Relaxed surfaces of Hg3Se2S (Cc)

Miller indices refer to the conventional cell with roughly a = 7.6 Å, b = 13.1 Å, c = 7.6 Å, beta = 109.5°. A slab's termination, or an adsorbate's site, needn't be the most stable one. Unless it was free, the lattice is the bulk crystal's, which may come from another functional.

A (010) slab (12 Hg, 4 S and 8 Se atoms), relaxed in RPBE with the first 8 atoms held:
24
Lattice="7.6635 0 0 -2.5532 7.2304 0 0 0 25.2952" pbc="T T F"
Hg 5.121 7.143 11.427
Se -0.028 2.652 11.48
Se 2.528 6.268 11.531
Hg 2.566 3.528 11.585
S 3.807 2.648 13.743
Hg 6.303 3.525 13.718
Se -1.297 6.265 13.711
Hg 1.28 7.227 13.784
Se 2.528 6.292 6.887
S -0.008 2.625 7.019
Hg 7.39 0.163 7.633
Hg 2.202 3.751 7.576
Hg -1.222 3.567 9.105
Hg 1.286 7.086 9.162
Se 3.867 2.613 9.334
S -1.244 6.225 9.29
Se 0.034 2.606 15.892
S 2.598 6.216 15.874
Hg 2.643 3.53 16.017
Hg 5.119 7.082 16.082
Hg 3.582 0.079 17.563
Hg 6.083 3.756 17.672
Se 3.763 2.638 18.305
Se -1.305 6.3 18.354

A (010) slab with C added as an adsorbate (1 C, 12 Hg, 4 S and 8 Se atoms), relaxed in RPBE with the first 16 atoms held:
25
Lattice="7.6635 0 0 -2.5532 7.2304 0 0 0 25.2952" pbc="T T F"
Se 3.763 2.638 5.74
Se -1.305 6.3 5.691
Hg 6.083 3.756 6.373
Hg 3.582 0.079 6.482
Hg 2.643 3.53 8.028
Hg 5.119 7.082 7.964
Se 0.034 2.606 8.154
S 2.598 6.216 8.171
S 3.807 2.648 10.302
Hg 6.303 3.525 10.327
Se -1.297 6.265 10.335
Hg 1.28 7.227 10.261
Hg 2.566 3.528 12.461
Se 2.528 6.268 12.514
Se -0.028 2.652 12.565
Hg 5.121 7.143 12.618
Se 4.271 2.304 14.61
S 5.592 5.67 14.821
Hg 0.85 7.108 14.809
C -0.536 5.554 15.383
Hg 3.489 3.786 16.5
Hg -0.121 3.878 16.637
Hg 6.709 0.232 17.947
S 0.501 2.103 18.103
Se 2.735 5.429 18.268

A (010) slab with C added as an adsorbate (1 C, 12 Hg, 4 S and 8 Se atoms), relaxed in RPBE with the first 16 atoms held:
25
Lattice="7.6635 0 0 -2.5532 7.2304 0 0 0 25.2952" pbc="T T F"
Se 2.528 6.292 5.637
S -0.008 2.625 5.769
Hg 2.202 3.751 6.326
Hg 7.39 0.163 6.383
Hg -1.222 3.567 7.855
Hg 1.286 7.086 7.912
S -1.244 6.225 8.04
Se 3.867 2.613 8.084
Se -0.028 2.652 10.23
Hg 5.121 7.143 10.177
Hg 2.566 3.528 10.335
Se 2.528 6.268 10.281
S 3.807 2.648 12.493
Hg 6.303 3.525 12.468
Se -1.297 6.265 12.461
Hg 1.28 7.227 12.534
Se 0.431 2.367 14.534
Hg 4.707 7.154 14.712
S 1.764 5.748 14.763
C 3.292 5.649 15.342
Hg -0.342 3.788 16.466
Hg 3.702 4.017 16.677
Hg 2.857 0.218 18.01
Se 4.343 2.205 18.299
Se -1.093 5.379 18.277

A (010) slab with C added as an adsorbate (1 C, 12 Hg, 4 S and 8 Se atoms), relaxed in RPBE with the first 16 atoms held:
25
Lattice="7.6635 0 0 -2.5532 7.2304 0 0 0 25.2952" pbc="T T F"
Se 2.528 6.292 5.637
S -0.008 2.625 5.769
Hg 2.202 3.751 6.326
Hg 7.39 0.163 6.383
Hg -1.222 3.567 7.855
Hg 1.286 7.086 7.912
S -1.244 6.225 8.04
Se 3.867 2.613 8.084
Se -0.028 2.652 10.23
Hg 5.121 7.143 10.177
Hg 2.566 3.528 10.335
Se 2.528 6.268 10.281
S 3.807 2.648 12.493
Hg 6.303 3.525 12.468
Se -1.297 6.265 12.461
Hg 1.28 7.227 12.534
Hg 2.048 3.563 14.069
S 2.592 6.128 14.546
Se -0.242 2.698 14.813
Hg -2.271 7.188 14.822
Hg 1.005 6.358 16.362
Se -2.217 6.596 17.42
C -0.42 6.448 17.914
Se 0.079 6.275 19.626
Hg 6.115 2.208 21.099
